Relaxed point defects in InP (Fm-3m)

Each is one defect in a periodic cell, named by the atoms that it adds and removes. Nearby atoms may have rearranged, and its site needn't be the most stable one. Unless it was free, the lattice is the bulk crystal's, which may come from another functional.

One interstitial H atom (HIn16P16), relaxed in r2SCAN with the lattice free:
33
Lattice="-5.5045 5.4847 5.5045 -5.5045 -5.4847 5.5045 5.5675 -5.4847 5.5675" pbc="T T T"
P 2.787 -2.783 2.827
In 0.018 -2.738 2.798
In -2.693 0 2.777
P -5.516 -2.702 5.534
In -5.471 0 5.527
P -2.673 0 5.489
P -5.516 2.702 5.534
In 0.269 -5.485 5.596
P 2.886 -5.485 5.625
P 0.01 -2.799 5.566
In -2.755 -2.73 5.571
In -2.755 2.729 5.571
P -2.885 -5.485 5.701
P -5.401 -5.485 8.217
In 0.054 -8.227 8.33
P 0.083 -5.485 8.325
P -8.255 -2.686 8.31
In -5.486 -2.747 8.302
P -2.718 -2.702 8.332
In 0.054 -2.743 8.33
P -5.493 0 8.308
In -2.711 0 8.287
P -8.255 2.685 8.31
In -2.623 -5.485 8.357
H -7.373 0 10.189
In -5.465 -5.485 11.013
P -2.746 -5.485 11.002
In 0.026 0 11.006
In -2.702 -8.227 11.085
P -5.494 -2.686 11.071
In -2.702 -2.743 11.085
In -2.717 -5.485 13.618
P -5.446 -5.485 13.805

One interstitial He atom (HeIn32P32), relaxed in r2SCAN with the lattice free:
65
Lattice="0 0 -11.0169 11.0187 0.0003 0 -0.0003 -11.0187 0" pbc="T T T"
P 2.791 -10.967 -10.996
In 10.949 -10.953 -10.974
In 2.805 -2.809 -10.974
P 10.963 -2.795 -10.996
In 2.748 -11.01 -8.285
P 5.503 -11.009 -8.267
In 8.248 -11.012 -8.271
P 11.008 -11.012 -8.258
P 2.749 -8.254 -8.267
In 5.499 -8.258 -8.278
P 8.252 -8.256 -8.278
In 11.009 -8.252 -8.271
In 2.745 -5.51 -8.271
P 5.502 -5.505 -8.278
In 8.254 -5.503 -8.278
P 11.005 -5.507 -8.267
P 8.251 -2.753 -8.267
In 11.006 -2.752 -8.285
P 2.746 -2.75 -8.258
In 5.506 -2.749 -8.271
P 2.748 -11.01 -5.538
In 5.506 -11.013 -5.529
P 8.248 -11.009 -5.536
In 11.006 -11.01 -5.515
In 2.745 -8.252 -5.529
P 5.501 -8.257 -5.522
In 8.254 -8.258 -5.523
P 11.006 -8.252 -5.536
P 2.748 -5.51 -5.536
In 5.5 -5.503 -5.523
P 8.253 -5.505 -5.522
In 11.009 -5.51 -5.529
In 2.748 -2.752 -5.515
P 5.506 -2.752 -5.536
P 11.006 -2.752 -5.538
In 8.248 -2.749 -5.529
In 2.806 -10.951 -2.825
P 5.526 -11.009 -2.776
In 8.262 -11.009 -2.772
P 10.96 -10.964 -2.809
In 5.506 -8.252 -2.769
P 8.247 -8.251 -2.77
In 11.006 -8.266 -2.772
P 2.748 -8.232 -2.776
In 2.748 -5.496 -2.772
P 5.507 -5.511 -2.77
In 8.248 -5.51 -2.769
P 11.006 -5.53 -2.776
P 2.794 -2.798 -2.809
In 5.492 -2.752 -2.772
P 8.228 -2.752 -2.776
In 10.947 -2.81 -2.825
He 1.368 -1.372 -1.397
In 5.492 -11.01 -0.011
P 8.23 -11.009 -0.005
In 2.748 -8.265 -0.011
P 5.507 -8.251 -0.015
In 8.248 -8.252 -0.015
P 11.005 -8.234 -0.005
P 2.749 -5.528 -0.005
In 5.506 -5.51 -0.015
P 8.247 -5.511 -0.015
In 11.006 -5.496 -0.011
P 5.524 -2.753 -0.005
In 8.261 -2.752 -0.011

One interstitial B atom (BIn32P32), relaxed in r2SCAN with the lattice free:
65
Lattice="0.0007 -0.0007 -11.0219 11.0219 0.0006 -0.0004 -0.0005 -11.0219 -0.0004" pbc="T T T"
In 2.949 -8.071 -10.841
In 10.829 -0.191 -10.841
In 2.729 -10.994 -8.316
P 5.466 -11.009 -8.323
In 0.031 -8.296 -8.313
In 5.537 -8.265 -8.252
P 8.316 -8.28 -8.323
P 0.016 -5.559 -8.323
In 2.76 -5.487 -8.252
P 5.508 -5.518 -8.281
In 8.272 -5.514 -8.277
In 0.001 -2.78 -8.252
In 5.512 -2.754 -8.277
P 8.276 -2.75 -8.281
P 2.745 -2.709 -8.323
In 8.245 -0.002 -8.252
P 2.757 -8.27 -8.234
P 0.006 0 -8.233
P 0.006 -8.27 -5.562
P 2.757 0.001 -5.564
In 0.03 -10.994 -5.484
P 8.315 -11.007 -5.474
In 2.729 -8.295 -5.484
P 5.466 -8.28 -5.473
In 8.245 -8.265 -5.544
P 2.743 -5.558 -5.474
In 0.001 -5.488 -5.543
In 5.512 -5.514 -5.517
P 8.276 -5.518 -5.514
In 2.76 -2.78 -5.544
P 5.508 -2.75 -5.514
In 8.272 -2.754 -5.517
P 0.016 -2.709 -5.473
In 5.538 -0.002 -5.544
In 10.836 -8.078 -2.953
In 2.948 -0.191 -2.961
P 8.226 -8.27 -2.762
P 5.466 -5.558 -2.751
P 0.006 -5.469 -2.761
In 8.245 -5.487 -2.767
P 2.757 -2.798 -2.762
In 5.537 -2.779 -2.766
P 8.316 -2.708 -2.751
P 5.556 0.001 -2.762
In 8.305 -10.993 -2.737
In 5.476 -8.295 -2.736
In 2.729 -5.547 -2.737
In 0.031 -2.719 -2.736
P 0.168 -10.86 -2.598
P 2.595 -8.433 -2.598
B 1.389 -9.653 -1.378
P 2.592 -10.857 -0.175
P 0.168 -8.433 -0.172
In 5.473 -10.993 -0.038
P 5.555 -8.269 -0.01
In 8.305 -8.294 -0.038
P 8.315 -5.557 -0.024
In 0.03 -5.547 -0.038
P 2.756 -5.467 -0.01
In 5.537 -5.487 -0.007
P 0.005 -2.798 -0.01
In 8.244 -2.779 -0.007
In 2.729 -2.716 -0.038
P 5.466 -2.708 -0.022
P 8.225 0.002 -0.01
